Relaxed structures: Im-3m Li(110) on Cmcm Hf3AlN(021)

12 cells of Li(110) on 3 of Hf3AlN(021), with [1-10] along [100]; the film is strained by +0.7% and +0.6% in the plane and −0.4% along its normal. The learned potential PET-MAD placed the film on the substrate, for up to three pairs of terminations. DFT then relaxed up to 6 Å on each side of the interface, with the rest of the substrate held and the rest of the film rigid, and the same atoms of each slab alone.

The interface (Al18Hf54Li60N18), relaxed in r2SCAN+rVV10:
150
Lattice="-9.8844 0 0 -4.9422 -10.4932 0 0 0 38.4" pbc="T T F"
Hf -8.24 -2.779 7.1
Hf -4.946 -2.779 7.1
Hf -1.651 -2.779 7.1
Hf -13.181 -8.073 7.201
Hf -9.886 -8.073 7.201
Hf -6.591 -8.073 7.201
Al -11.528 -5.685 7.211
Al -8.234 -5.685 7.211
Al -4.939 -5.685 7.211
Hf -9.887 -0.253 7.761
Hf -6.592 -0.253 7.761
Hf -3.297 -0.253 7.761
N -9.887 -2.4 8.519
N -6.592 -2.4 8.519
N -3.297 -2.4 8.519
Hf -9.884 -4.491 9.304
Hf -6.589 -4.491 9.304
Hf -3.294 -4.491 9.304
Al -13.175 -9.478 9.712
Al -9.881 -9.478 9.712
Al -6.586 -9.478 9.712
Hf -11.532 -7.186 9.783
Hf -8.237 -7.186 9.783
Hf -4.942 -7.186 9.783
Hf -8.24 -1.898 9.927
Hf -4.945 -1.898 9.927
Hf -1.651 -1.898 9.927
N -9.884 -6.107 10.878
N -6.59 -6.107 10.878
N -3.295 -6.107 10.878
Hf -11.532 -10.315 11.838
Hf -8.237 -10.315 11.838
Hf -4.942 -10.315 11.838
Hf -11.532 -5.013 11.895
Hf -8.237 -5.013 11.895
Hf -4.942 -5.013 11.895
Al -9.884 -2.705 12.092
Al -6.59 -2.705 12.092
Al -3.295 -2.705 12.092
Hf -13.179 -7.705 12.477
Hf -9.884 -7.705 12.477
Hf -6.59 -7.705 12.477
N -13.179 -9.83 13.254
N -9.884 -9.83 13.254
N -6.59 -9.83 13.254
Hf -8.237 -1.462 14.031
Hf -4.942 -1.462 14.031
Hf -1.647 -1.462 14.031
Al -11.532 -6.462 14.416
Al -8.237 -6.462 14.416
Al -4.942 -6.462 14.416
Hf -9.884 -4.155 14.613
Hf -6.59 -4.155 14.613
Hf -3.295 -4.155 14.613
Hf -11.532 -9.358 14.681
Hf -8.237 -9.358 14.681
Hf -4.942 -9.358 14.681
N -8.238 -3.059 15.633
N -4.943 -3.06 15.635
N -1.648 -3.06 15.635
Hf -13.18 -7.239 16.603
Hf -9.888 -7.243 16.598
Hf -6.588 -7.243 16.597
Hf -9.885 -1.973 16.659
Hf -6.591 -1.972 16.66
Hf -3.296 -1.973 16.662
Al -13.181 -10.143 16.868
Al -9.889 -10.146 16.862
Al -6.588 -10.146 16.862
Hf -8.239 -4.655 17.22
Hf -11.534 -4.648 17.233
Hf -4.942 -4.649 17.231
N -11.536 -6.743 18.048
N -8.239 -6.747 18.038
N -4.941 -6.743 18.047
Hf -11.53 -8.909 18.842
Hf -8.239 -8.913 18.827
Hf -4.947 -8.909 18.843
Al -9.881 -3.45 19.213
Al -6.604 -3.45 19.212
Al -3.303 -3.458 19.248
Hf -3.295 -6.351 19.434
Hf -9.881 -6.349 19.42
Hf -6.592 -6.348 19.416
Hf -8.242 -1.065 19.382
Hf -4.952 -1.071 19.371
Hf -1.65 -1.072 19.37
N -3.296 -0.051 20.227
N -9.888 -0.036 20.234
N -6.59 -0.034 20.235
Li -9.822 -9.566 21.291
Li -6.65 -9.573 21.291
Li -13.187 -9.539 21.303
Li -8.238 -4.133 21.325
Li -11.466 -4.103 21.354
Li -5.021 -4.103 21.357
Li -3.299 -1.55 21.733
Li -9.885 -1.369 21.799
Li -6.603 -1.353 21.808
Li -11.516 -7.232 21.906
Li -8.225 -7.155 21.874
Li -4.951 -7.218 21.903
Li -3.318 -4.331 23.879
Li -10.345 -5.579 23.979
Li -6.171 -5.62 24.003
Li -8.242 -3.496 24.122
Li -10.839 -9.27 24.198
Li -5.7 -9.209 24.208
Li -5.465 -2.226 24.247
Li -1.155 -2.229 24.24
Li -3.308 -0.201 24.173
Li -13.179 -7.41 24.345
Li -8.278 -0.474 24.262
Li -8.313 -7.67 24.473
Li -13.205 -9.2 26.682
Li -8.263 -9.2 26.682
Li -10.734 -7.451 26.682
Li -5.792 -7.451 26.682
Li -8.263 -5.702 26.682
Li -3.321 -5.702 26.682
Li -10.734 -3.953 26.682
Li -5.792 -3.953 26.682
Li -8.263 -2.204 26.682
Li -3.321 -2.204 26.682
Li -5.792 -0.455 26.682
Li -0.85 -0.455 26.682
Li -10.736 -9.197 29.091
Li -5.794 -9.197 29.091
Li -13.208 -7.448 29.091
Li -8.265 -7.448 29.091
Li -10.736 -5.699 29.091
Li -5.794 -5.699 29.091
Li -8.265 -3.95 29.091
Li -3.323 -3.95 29.091
Li -10.736 -2.202 29.091
Li -5.794 -2.202 29.091
Li -8.265 -0.453 29.091
Li -3.323 -0.453 29.091
Li -13.216 -9.195 31.446
Li -8.274 -9.195 31.446
Li -10.745 -7.446 31.446
Li -5.803 -7.446 31.446
Li -8.274 -5.697 31.446
Li -3.331 -5.697 31.446
Li -10.745 -3.948 31.446
Li -5.803 -3.948 31.446
Li -8.274 -2.2 31.446
Li -3.331 -2.2 31.446
Li -5.803 -0.451 31.446
Li -0.86 -0.451 31.446

The strained slab of Im-3m Li(110) alone (Li60), relaxed in r2SCAN+rVV10:
60
Lattice="-9.8844 0 0 -4.9422 -10.4932 0 0 0 23.04" pbc="T T F"
Li -13.295 -9.185 6.765
Li -8.343 -9.197 6.765
Li -10.81 -7.45 6.756
Li -5.886 -7.434 6.778
Li -8.353 -5.686 6.756
Li -3.398 -5.704 6.758
Li -5.867 -3.953 6.785
Li -10.83 -3.944 6.762
Li -8.345 -2.205 6.752
Li -3.41 -2.192 6.776
Li -0.928 -0.451 6.778
Li -5.884 -0.443 6.771
Li -10.762 -9.188 9.125
Li -5.821 -9.193 9.128
Li -13.237 -7.446 9.123
Li -8.285 -7.442 9.118
Li -10.763 -5.702 9.117
Li -5.818 -5.696 9.132
Li -3.349 -3.957 9.123
Li -8.293 -3.941 9.121
Li -10.766 -2.204 9.123
Li -5.816 -2.194 9.13
Li -8.292 -0.457 9.121
Li -3.353 -0.445 9.125
Li -13.213 -9.197 11.524
Li -8.271 -9.197 11.524
Li -10.742 -7.448 11.524
Li -5.8 -7.448 11.524
Li -8.271 -5.699 11.524
Li -3.329 -5.699 11.524
Li -10.742 -3.95 11.524
Li -5.8 -3.95 11.524
Li -8.271 -2.201 11.524
Li -3.329 -2.201 11.524
Li -5.8 -0.452 11.524
Li -0.858 -0.452 11.524
Li -10.745 -9.194 13.933
Li -5.803 -9.194 13.933
Li -13.216 -7.445 13.933
Li -8.274 -7.445 13.933
Li -10.745 -5.696 13.933
Li -5.803 -5.696 13.933
Li -8.274 -3.947 13.933
Li -3.331 -3.947 13.933
Li -10.745 -2.199 13.933
Li -5.803 -2.199 13.933
Li -8.274 -0.45 13.933
Li -3.331 -0.45 13.933
Li -13.224 -9.192 16.288
Li -8.282 -9.192 16.288
Li -10.753 -7.443 16.288
Li -5.811 -7.443 16.288
Li -8.282 -5.694 16.288
Li -3.34 -5.694 16.288
Li -10.753 -3.945 16.288
Li -5.811 -3.945 16.288
Li -8.282 -2.197 16.288
Li -3.34 -2.197 16.288
Li -5.811 -0.448 16.288
Li -0.868 -0.448 16.288

The interface (Al18Hf54Li60N18), relaxed in r2SCAN+rVV10:
150
Lattice="-9.8844 0 0 -4.9422 -10.4932 0 0 0 38.4" pbc="T T F"
Hf -11.534 -7.532 7
Hf -8.239 -7.532 7
Hf -4.944 -7.532 7
Al -9.884 -2.01 7.167
Al -6.589 -2.01 7.167
Al -3.295 -2.01 7.167
Hf -13.181 -10.159 7.468
Hf -9.886 -10.159 7.468
Hf -6.591 -10.159 7.468
Hf -9.885 -4.983 7.549
Hf -6.59 -4.983 7.549
Hf -3.295 -4.983 7.549
N -11.534 -9.116 8.563
N -8.239 -9.116 8.563
N -4.944 -9.116 8.563
Hf -8.236 -2.869 9.415
Hf -4.941 -2.869 9.415
Hf -1.647 -2.869 9.415
Hf -13.182 -8.073 9.603
Hf -9.887 -8.073 9.603
Hf -6.592 -8.073 9.603
Al -11.529 -5.766 9.697
Al -8.235 -5.766 9.697
Al -4.94 -5.766 9.697
Hf -9.883 -0.271 10.082
Hf -6.589 -0.271 10.082
Hf -3.294 -0.271 10.082
N -9.884 -2.394 10.863
N -6.589 -2.394 10.863
N -3.294 -2.394 10.863
Hf -9.883 -4.522 11.641
Hf -6.588 -4.522 11.641
Hf -3.293 -4.522 11.641
Al -13.179 -9.518 12.042
Al -9.884 -9.518 12.042
Al -6.59 -9.518 12.042
Hf -11.532 -7.21 12.239
Hf -8.237 -7.21 12.239
Hf -4.942 -7.21 12.239
Hf -8.237 -1.921 12.306
Hf -4.942 -1.921 12.306
Hf -1.647 -1.921 12.306
N -9.884 -6.112 13.264
N -6.59 -6.112 13.264
N -3.295 -6.112 13.264
Hf -11.532 -10.303 14.221
Hf -8.237 -10.303 14.221
Hf -4.942 -10.303 14.221
Hf -11.532 -5.013 14.289
Hf -8.237 -5.013 14.289
Hf -4.942 -5.013 14.289
Al -9.884 -2.705 14.485
Al -6.59 -2.705 14.485
Al -3.295 -2.705 14.485
Hf -13.179 -7.705 14.87
Hf -9.884 -7.705 14.87
Hf -6.59 -7.705 14.87
N -13.179 -9.829 15.657
N -9.884 -9.828 15.659
N -6.591 -9.829 15.658
Hf -8.238 -1.464 16.417
Hf -4.942 -1.463 16.415
Hf -1.645 -1.464 16.416
Al -11.534 -6.464 16.781
Al -8.236 -6.464 16.781
Al -4.942 -6.464 16.78
Hf -9.884 -4.164 17.029
Hf -6.589 -4.164 17.029
Hf -3.295 -4.164 17.03
Hf -11.531 -9.374 17.09
Hf -8.235 -9.376 17.093
Hf -4.941 -9.371 17.083
N -8.238 -3.011 18.053
N -4.945 -3.01 18.051
N -1.653 -3.01 18.053
Hf -13.184 -7.186 19.02
Hf -9.889 -7.194 19.015
Hf -6.592 -7.19 19.017
Hf -9.889 -1.915 19.021
Hf -6.595 -1.904 19.015
Hf -3.301 -1.9 19.011
Al -13.193 -10.037 19.355
Al -9.892 -10.033 19.36
Al -6.573 -10.039 19.358
Hf -11.539 -4.582 19.648
Hf -8.246 -4.587 19.646
Hf -4.953 -4.577 19.651
N -11.531 -6.606 20.232
N -8.238 -6.614 20.23
N -4.945 -6.598 20.236
Li -11.55 -8.56 21.122
Li -8.231 -8.588 21.121
Li -4.94 -8.505 21.13
Li -9.859 -6.346 21.645
Li -6.632 -6.277 21.647
Li -3.249 -6.253 21.66
Li -8.383 -0.753 21.72
Li -1.617 -0.784 21.72
Li -5.028 -0.686 21.765
Li -9.947 -3.277 21.93
Li -6.634 -3.115 21.877
Li -3.418 -3.088 21.868
Li -5.213 -9.507 24.05
Li -10.052 -9.233 24.035
Li -12.681 -7.831 24.227
Li -5.067 -5.667 24.178
Li -7.856 -4.275 24.172
Li -2.417 -4.145 24.226
Li -7.532 -7.673 24.251
Li -2.848 -0.682 24.321
Li -7.433 -0.642 24.339
Li -10.188 -6.008 24.421
Li -5.151 -2.491 24.352
Li -10.048 -2.137 24.429
Li -12.541 -9.395 26.73
Li -7.599 -9.395 26.73
Li -10.07 -7.646 26.73
Li -5.128 -7.646 26.73
Li -12.541 -5.897 26.73
Li -7.599 -5.897 26.73
Li -10.07 -4.148 26.73
Li -5.128 -4.148 26.73
Li -7.599 -2.4 26.73
Li -2.657 -2.4 26.73
Li -10.07 -0.651 26.73
Li -5.128 -0.651 26.73
Li -10.072 -9.392 29.139
Li -5.13 -9.392 29.139
Li -12.544 -7.644 29.139
Li -7.601 -7.644 29.139
Li -10.072 -5.895 29.139
Li -5.13 -5.895 29.139
Li -7.601 -4.146 29.139
Li -2.659 -4.146 29.139
Li -10.072 -2.397 29.139
Li -5.13 -2.397 29.139
Li -7.601 -0.648 29.139
Li -2.659 -0.648 29.139
Li -12.552 -9.39 31.494
Li -7.61 -9.39 31.494
Li -10.081 -7.642 31.494
Li -5.139 -7.642 31.494
Li -12.552 -5.893 31.494
Li -7.61 -5.893 31.494
Li -10.081 -4.144 31.494
Li -5.139 -4.144 31.494
Li -7.61 -2.395 31.494
Li -2.667 -2.395 31.494
Li -10.081 -0.646 31.494
Li -5.139 -0.646 31.494

The interface (Al18Hf54Li60N18), relaxed in r2SCAN+rVV10:
150
Lattice="-9.8844 0 0 -4.9422 -10.4932 0 0 0 38.4" pbc="T T F"
N -9.883 -2.688 6.724
N -6.588 -2.688 6.724
N -3.293 -2.688 6.724
Hf -9.884 -4.637 7.234
Hf -6.589 -4.637 7.234
Hf -3.295 -4.637 7.234
Al -13.177 -9.539 7.512
Al -9.882 -9.539 7.512
Al -6.587 -9.539 7.512
Hf -8.236 -1.988 7.682
Hf -4.941 -1.988 7.682
Hf -1.646 -1.988 7.682
Hf -11.531 -7.233 7.868
Hf -8.237 -7.233 7.868
Hf -4.942 -7.233 7.868
N -9.886 -6.163 8.911
N -6.591 -6.163 8.911
N -3.296 -6.163 8.911
Hf -11.533 -10.29 9.779
Hf -8.238 -10.29 9.779
Hf -4.943 -10.29 9.779
Hf -11.533 -5.02 9.872
Hf -8.239 -5.02 9.872
Hf -4.944 -5.02 9.872
Al -9.883 -2.699 10.035
Al -6.588 -2.699 10.035
Al -3.294 -2.699 10.035
Hf -13.178 -7.724 10.474
Hf -9.883 -7.724 10.474
Hf -6.588 -7.724 10.474
N -13.179 -9.85 11.212
N -9.885 -9.85 11.212
N -6.59 -9.85 11.212
Hf -8.237 -1.462 12
Hf -4.942 -1.462 12
Hf -1.647 -1.462 12
Al -11.532 -6.462 12.385
Al -8.237 -6.462 12.385
Al -4.942 -6.462 12.385
Hf -11.532 -9.358 12.649
Hf -8.237 -9.358 12.649
Hf -4.942 -9.358 12.649
Hf -9.884 -4.155 12.582
Hf -6.59 -4.155 12.582
Hf -3.295 -4.155 12.582
N -8.237 -3.056 13.607
N -4.942 -3.056 13.607
N -1.647 -3.056 13.607
Hf -13.179 -7.247 14.564
Hf -9.884 -7.247 14.564
Hf -6.59 -7.247 14.564
Hf -9.884 -1.957 14.632
Hf -6.59 -1.957 14.632
Hf -3.295 -1.957 14.632
Al -13.177 -10.137 14.805
Al -9.884 -10.136 14.805
Al -6.588 -10.136 14.805
Hf -11.535 -4.65 15.231
Hf -8.241 -4.651 15.233
Hf -4.944 -4.651 15.23
N -11.526 -6.787 16.005
N -8.233 -6.786 16.008
N -4.938 -6.788 16.004
Hf -11.526 -8.915 16.758
Hf -8.232 -8.915 16.756
Hf -4.934 -8.916 16.757
Al -9.902 -3.412 17.192
Al -6.602 -3.411 17.186
Al -3.31 -3.412 17.195
Hf -8.237 -1.104 17.28
Hf -4.941 -1.099 17.281
Hf -1.651 -1.101 17.281
Hf -9.877 -6.316 17.466
Hf -6.578 -6.317 17.464
Hf -3.285 -6.309 17.456
N -9.886 -0.026 18.348
N -6.581 -0.029 18.351
N -3.292 -0.026 18.353
Hf -11.568 -4.226 19.33
Hf -8.271 -4.224 19.321
Hf -4.999 -4.238 19.32
Hf -13.17 -9.489 19.356
Hf -9.875 -9.466 19.357
Hf -6.586 -9.464 19.355
Al -11.527 -7.107 19.698
Al -8.206 -7.091 19.701
Al -4.88 -7.115 19.699
Hf -9.895 -1.688 19.853
Hf -6.579 -1.695 19.864
Hf -3.299 -1.695 19.868
Li -9.863 -5.993 21.621
Li -3.234 -5.861 21.623
Li -6.493 -6.102 21.654
Li -4.876 -8.7 21.987
Li -11.682 -8.611 21.989
Li -8.295 -8.55 22.028
Li -7.727 -3.567 22.111
Li -4.688 -3.367 22.114
Li -11.024 -3.332 22.17
Li -8.35 -0.742 22.241
Li -5.048 -0.426 22.179
Li -1.804 -0.449 22.174
Li -3.595 -6.81 24.441
Li -8.322 -6.476 24.38
Li -11.053 -5.179 24.465
Li -5.817 -4.856 24.499
Li -3.219 -2.919 24.516
Li -6.145 -1.577 24.533
Li -8.461 -10.26 24.629
Li -6.113 -8.452 24.588
Li -10.667 -8.34 24.603
Li -0.733 -1.221 24.629
Li -13.21 -9.893 24.664
Li -8.655 -3.249 24.676
Li -10.873 -10.138 27.025
Li -5.931 -10.138 27.025
Li -13.344 -8.389 27.025
Li -8.402 -8.389 27.025
Li -10.873 -6.64 27.025
Li -5.931 -6.64 27.025
Li -8.402 -4.891 27.025
Li -3.46 -4.891 27.025
Li -10.873 -3.142 27.025
Li -5.931 -3.142 27.025
Li -8.402 -1.393 27.025
Li -3.46 -1.393 27.025
Li -13.347 -10.135 29.433
Li -8.404 -10.135 29.433
Li -10.875 -8.386 29.433
Li -5.933 -8.386 29.433
Li -8.404 -6.637 29.433
Li -3.462 -6.637 29.433
Li -10.875 -4.888 29.433
Li -5.933 -4.888 29.433
Li -8.404 -3.14 29.433
Li -3.462 -3.14 29.433
Li -5.933 -1.391 29.433
Li -0.991 -1.391 29.433
Li -10.884 -10.133 31.789
Li -5.941 -10.133 31.789
Li -13.355 -8.384 31.789
Li -8.412 -8.384 31.789
Li -10.884 -6.635 31.789
Li -5.941 -6.635 31.789
Li -8.412 -4.886 31.789
Li -3.47 -4.886 31.789
Li -10.884 -3.138 31.789
Li -5.941 -3.138 31.789
Li -8.412 -1.389 31.789
Li -3.47 -1.389 31.789
